Relaxed surfaces of C3Ta4 (P63/mmc)

Miller indices refer to the conventional cell with roughly a = 3.1 Å, c = 20.7 Å. A slab's termination, or an adsorbate's site, needn't be the most stable one. Unless it was free, the lattice is the bulk crystal's, which may come from another functional.

A (0001) slab with C2Ta4 beyond the crystal's formula (8 C and 12 Ta atoms), relaxed in r2SCAN:
20
Lattice="3.1262 0 0 -1.5631 2.7073 0 0 0 42.8781" pbc="T T F"
Ta 0 1.805 7.485
C 0 0 8.691
Ta 1.563 0.902 9.925
Ta 0 1.805 12.41
C 0 0 13.612
Ta 1.563 0.902 14.881
C 0 1.805 16.303
Ta 1.563 0.902 17.725
C 0 0 18.996
Ta 0 1.805 20.197
Ta 1.563 0.902 22.682
C 0 0 23.882
Ta 0 1.805 25.154
C 1.563 0.902 26.575
Ta 0 1.805 27.998
C 0 0 29.266
Ta 1.563 0.902 30.468
Ta 0 1.805 32.954
C 0 0 34.188
Ta 1.563 0.902 35.393

A (0001) slab (6 C and 8 Ta atoms), relaxed in r2SCAN:
14
Lattice="3.1262 0 0 -1.5631 2.7073 0 0 0 32.9624" pbc="T T F"
Ta 0 1.805 7.483
C 0 0 8.645
Ta 1.563 0.902 9.922
C 0 1.805 11.351
Ta 1.563 0.902 12.767
C 0 0 14.038
Ta 0 1.805 15.241
Ta 1.563 0.902 17.721
C 0 0 18.925
Ta 0 1.805 20.196
C 1.563 0.902 21.612
Ta 0 1.805 23.041
C 0 0 24.317
Ta 1.563 0.902 25.479
